Relaxed surfaces of TiNiSi (Pnma)

Miller indices refer to the conventional cell with roughly a = 6.1 Å, b = 3.7 Å, c = 7.0 Å. A slab's termination, or an adsorbate's site, needn't be the most stable one. Unless it was free, the lattice is the bulk crystal's, which may come from another functional.

A (101) slab (8 Ni, 8 Si and 8 Ti atoms), relaxed in RPBE:
24
Lattice="3.6901 0 0 0 9.4156 0 0 0 22.6934" pbc="T T F"
Si 0.923 0.236 7.302
Ti 2.768 2.142 7.583
Ti 0.923 7.016 7.789
Ni 2.768 5.126 8.212
Si 0.923 3.816 8.305
Ni 2.768 9.087 8.603
Ni 0.923 1.543 9.36
Si 2.768 6.935 9.59
Ni 0.923 5.572 10.038
Ti 2.768 3.556 10.388
Si 2.768 0.962 10.631
Ti 0.923 8.452 10.567
Si 0.923 4.365 12.062
Ti 2.768 6.29 12.126
Ti 0.923 1.771 12.305
Ni 2.768 9.17 12.655
Si 0.923 7.808 13.103
Ni 2.768 3.783 13.333
Ni 0.923 5.655 14.091
Si 2.768 1.51 14.388
Ni 0.923 0.201 14.481
Ti 2.768 7.726 14.904
Ti 0.923 3.185 15.111
Si 2.768 5.09 15.391

A (101) slab with H added as an adsorbate (1 H, 16 Ni, 16 Si and 16 Ti atoms), relaxed in RPBE with the first 24 atoms held:
49
Lattice="7.3802 0 0 0 9.4156 0 0 0 22.6934" pbc="T T F"
Si 0.923 0.236 6.052
Si 4.613 0.236 6.052
Ti 2.768 2.142 6.333
Ti 6.458 2.142 6.333
Ti 0.923 7.016 6.539
Ti 4.613 7.016 6.539
Ni 2.768 5.126 6.962
Ni 6.458 5.126 6.962
Si 0.923 3.816 7.055
Si 4.613 3.816 7.055
Ni 2.768 9.087 7.353
Ni 6.458 9.087 7.353
Ni 0.923 1.543 8.11
Ni 4.613 1.543 8.11
Si 2.768 6.935 8.34
Si 6.458 6.935 8.34
Ni 0.923 5.572 8.788
Ni 4.613 5.572 8.788
Ti 2.768 3.556 9.138
Ti 6.458 3.556 9.138
Ti 0.923 8.452 9.317
Ti 4.613 8.452 9.317
Si 2.768 0.962 9.381
Si 6.458 0.962 9.381
Si 0.923 4.362 10.801
Si 4.613 4.368 10.813
Ti 2.781 6.29 10.874
Ti 6.444 6.29 10.874
Ti 4.613 1.78 11.047
Ti 0.923 1.761 11.084
Ni 2.764 9.177 11.43
Ni 6.462 9.177 11.43
Si 0.923 7.802 11.795
Si 4.613 7.81 11.901
Ni 2.763 3.791 12.076
Ni 6.462 3.791 12.076
Ni 0.923 5.652 12.818
Ni 4.613 5.656 12.845
Si 2.773 1.542 13.128
Si 6.452 1.542 13.128
Ni 4.613 0.226 13.232
Ni 0.923 0.184 13.282
Ti 2.708 7.721 13.674
Ti 6.517 7.721 13.674
Ti 0.923 3.204 13.882
Ti 4.613 3.202 13.862
Si 2.764 5.102 14.139
Si 6.462 5.102 14.139
H 0.923 8.558 14.548
